Relaxed crystal structures

ScFe6Sn2Ge2 (R-3m), relaxed in r2SCAN:
{"group": "R-3m", "cell": {"a": 5.131, "c": 21.875}, "sites": [["Sc", "3a", 0, 0, 0], ["Fe", "18h", 0.4993, 0.5007, 0.0913], ["Ge", "6c", 0, 0, 0.3342], ["Sn", "6c", 0, 0, 0.1354]]}
